Relaxed structures: Fr2NiH4

In Fr2NiH4, a fraction x of the H atoms was replaced by F. Every composition used one cell of 7 atoms with 4 of these sites, and the atoms and the lattice relaxed.

Fr2NiH3F (Fmm2), relaxed in PBEsol (VASP):
{"group": "Fmm2", "cell": {"a": 8.319, "b": 8.713, "c": 8.864}, "sites": [["F", "4a", 0, 0, 0.7868], ["Fr", "8b", 0.25, 0.25, 0.2578], ["H", "4a", 0, 0, 0.1666], ["H", "8c", 0, 0.1757, 0.0144], ["Ni", "4a", 0, 0, 0.0022]]}

Fr2NiH3F (Fmm2), relaxed in r2SCAN (VASP):
{"group": "Fmm2", "cell": {"a": 8.439, "b": 8.806, "c": 9.108}, "sites": [["F", "4a", 0, 0, 0.7931], ["Fr", "8b", 0.25, 0.25, 0.2573], ["H", "4a", 0, 0, 0.1638], ["H", "8c", 0, 0.1741, 0.0125], ["Ni", "4a", 0, 0, 0.0035]]}

Fr2NiH2F2 (Fmmm), relaxed in PBEsol (VASP):
{"group": "Fmmm", "cell": {"a": 8.211, "b": 8.8, "c": 9.025}, "sites": [["F", "8i", 0, 0, 0.2035], ["Fr", "8f", 0.25, 0.25, 0.25], ["H", "8h", 0, 0.176, 0], ["Ni", "4a", 0, 0, 0]]}

Fr2NiH2F2 (Fmmm), relaxed in r2SCAN (VASP):
{"group": "Fmmm", "cell": {"a": 8.331, "b": 8.837, "c": 9.328}, "sites": [["F", "8i", 0, 0, 0.1978], ["Fr", "8f", 0.25, 0.25, 0.25], ["H", "8h", 0, 0.1754, 0], ["Ni", "4a", 0, 0, 0]]}

Fr2NiHF3 (Fmm2), relaxed in PBEsol (VASP):
{"group": "Fmm2", "cell": {"a": 8.182, "b": 9.085, "c": 8.989}, "sites": [["F", "4a", 0, 0, 0.2024], ["F", "8c", 0, 0.2005, 0.9916], ["Fr", "8b", 0.25, 0.25, 0.2472], ["H", "4a", 0, 0, 0.8286], ["Ni", "4a", 0, 0, 0.9914]]}

Fr2NiHF3 (Fmm2), relaxed in r2SCAN (VASP):
{"group": "Fmm2", "cell": {"a": 8.279, "b": 9.226, "c": 9.066}, "sites": [["F", "4a", 0, 0, 0.2005], ["F", "8c", 0, 0.198, 0.9926], ["Fr", "8b", 0.25, 0.25, 0.2468], ["H", "4a", 0, 0, 0.8295], ["Ni", "4a", 0, 0, 0.9912]]}

Fr2NiF4 (I4/mmm), relaxed in PBEsol (VASP):
{"group": "I4/mmm", "cell": {"a": 6.513, "c": 8.151}, "sites": [["F", "8h", 0.1966, 0.1966, 0], ["Fr", "4d", 0, 0.5, 0.25], ["Ni", "2a", 0, 0, 0]]}

Fr2NiF4 (I4/mmm), relaxed in r2SCAN (VASP):
{"group": "I4/mmm", "cell": {"a": 6.564, "c": 8.247}, "sites": [["F", "8h", 0.1956, 0.1956, 0], ["Fr", "4d", 0, 0.5, 0.25], ["Ni", "2a", 0, 0, 0]]}
